Relaxed structures from a DFT study of N on O's site in amorphous In-Ga-Zn oxide (In:Ga:Zn = 3:1:1)

They can include metastable forms and reference structures, such as a clean host or a free molecule. Learned potentials proposed many of the starting structures, and made any amorphous part.

A periodic cell (Ga14In42NO97Zn14, charge -1), relaxed in HSE06:
168
Lattice="13.0672 0 0 0 13.0672 0 0 0 13.0672" pbc="T T T"
O 3.631 5.341 0.036
O 4.119 11.07 0.043
Ga 0.08 8.65 0.313
O 0.289 10.417 0.409
Ga 12.637 3.759 0.46
O 6.573 9.445 0.475
O 1.37 3.058 0.645
O 6.654 6.51 0.843
O 12.065 1.977 0.987
In 2.51 7.084 1.017
O 6.935 2.89 1.186
O 5.815 0.564 1.282
O 9.374 1.157 1.276
In 7.987 8.137 1.288
In 4.648 9.509 1.326
Zn 4.359 12.468 1.299
O 2.546 0.226 1.363
O 9.273 4.362 1.383
In 3.028 3.934 1.54
In 9.749 11.275 1.538
In 0.43 12.217 1.617
In 7.297 4.812 1.712
O 12.005 4.849 1.844
O 0.553 7.838 1.855
O 11.381 12.388 2.098
In 7.538 0.993 2.235
Ga 10.981 1.137 2.219
O 9.585 9.303 2.182
O 2.141 5.607 2.408
O 3.175 8.501 2.544
O 8.015 11.858 2.541
Ga 10.204 5.178 2.712
O 8.72 6.71 2.795
O 4.983 11.069 2.761
O 3.679 2.818 3.096
In 0.176 6.104 3.081
O 6.789 8.776 3.073
Zn 1.233 9.221 3.089
Ga 6.791 10.614 3.127
O 0.974 11.041 3.242
O 0.485 0.688 3.261
In 2.519 1.121 3.289
O 6.538 4.864 3.573
O 11.208 6.45 3.844
O 11.001 1.897 3.864
In 9.856 8.137 3.934
O 7.746 1.545 4.171
In 6.872 6.86 4.226
O 9.537 4.39 4.334
O 0.959 7.726 4.447
In 12.94 2.406 4.499
O 0.228 4.522 4.551
Zn 0.306 12.173 4.609
O 3.705 0.211 4.683
In 3.078 7.805 4.652
In 4.367 11.366 4.84
Zn 4.204 3.02 4.899
In 7.565 3.621 4.933
O 4.912 7.008 4.899
O 6.55 11.142 4.937
O 11.192 9.245 5.061
Zn 7.352 12.988 5.122
O 1.762 2.021 5.234
O 3.199 9.755 5.301
In 11.123 5.015 5.547
O 8.184 8.009 5.518
O 11.776 12.723 5.531
In 10.227 1.386 5.803
O 9.157 12.639 5.843
O 5.812 2.802 5.897
Zn 12.714 8.185 5.902
In 10.531 11.021 5.867
O 3.357 4.231 6.139
O 6.941 5.509 6.085
O 11.674 3.048 6.167
In 1.376 5.094 6.222
Zn 7.246 9.645 6.17
O 1.154 11.983 6.435
In 2.499 0.61 6.594
In 4.798 5.83 6.596
O 12.581 6.227 6.579
O 2.643 6.749 6.584
O 8.39 2.587 6.731
O 6.705 0.105 7.003
O 3.736 11.922 6.985
In 2.371 10.338 7.119
O 8.835 10.312 7.152
Ga 6.599 1.937 7.294
O 9.9 5.553 7.284
In 7.942 6.69 7.411
O 0.722 9.06 7.38
O 5.925 10.014 7.511
Zn 8.402 12.202 7.638
In 12.519 12.701 7.599
O 11.329 11.033 7.765
Zn 5.466 11.867 7.804
O 10.976 1.105 7.851
O 3.606 1.83 7.944
Zn 8.983 3.983 7.923
O 0.744 1.254 8.011
Zn 12.327 2.63 7.964
Ga 3.28 3.649 8.024
O 1.499 4.152 8.147
O 5.701 7.239 8.108
Zn 1.822 7.498 8.202
O 11.163 8.316 8.196
O 4.669 4.781 8.404
In 11.632 6.267 8.467
Ga 9.617 9.29 8.486
O 3.197 8.926 8.568
Ga 5.068 8.905 8.655
In 12.521 9.791 8.883
O 8.5 7.91 8.954
O 6.267 2.112 9.107
O 7.487 5.256 9.099
O 11.965 4.063 9.279
Zn 9.893 1.213 9.429
O 0.482 6.703 9.422
O 8.575 12.822 9.4
O 0.254 11.835 9.533
O 9.387 3.081 9.565
Ga 5.516 6 9.586
O 5.195 12.474 9.575
Zn 1.107 0.571 9.782
In 4.26 1.382 9.859
O 9.874 10.178 10.083
In 0.852 3.908 10.185
O 2.996 3.333 10.35
In 7.328 3.522 10.413
O 10.746 6.139 10.426
O 5.131 9.617 10.425
O 3.952 6.673 10.534
Ga 10.498 4.217 10.644
In 6.932 0.218 10.674
In 8.554 6.609 10.712
O 2.678 0.289 10.874
O 6.564 7.273 10.878
O 12.525 9.389 10.893
O 2.408 10.384 10.911
O 10.531 0.231 11.004
O 0.481 1.991 11.022
In 3.126 8.492 11.028
Ga 9.425 11.774 10.967
O 5.607 4.674 11.156
In 4.092 11.614 11.15
In 12.773 6.745 11.347
O 7.625 11.423 11.427
In 6.945 9.441 11.514
In 0.597 11.123 11.514
O 8.773 4.703 11.569
O 5.086 0.676 11.694
Ga 3.934 4.103 11.71
N 7.463 1.946 11.825
In 10.563 9.183 11.822
O 0.158 4.82 11.976
In 11.9 1.2 12.113
O 10.977 3.177 12.108
O 8.72 8.242 12.167
O 1.396 7.735 12.315
In 5.306 6.564 12.381
In 2.08 1.367 12.647
O 10.164 11.041 12.621
O 0.402 12.925 12.66
O 11.652 7.744 12.827
Ga 5.846 1.859 13.005
O 4.064 2.718 12.989
In 9.001 2.841 13.02
O 4.013 8.099 12.982
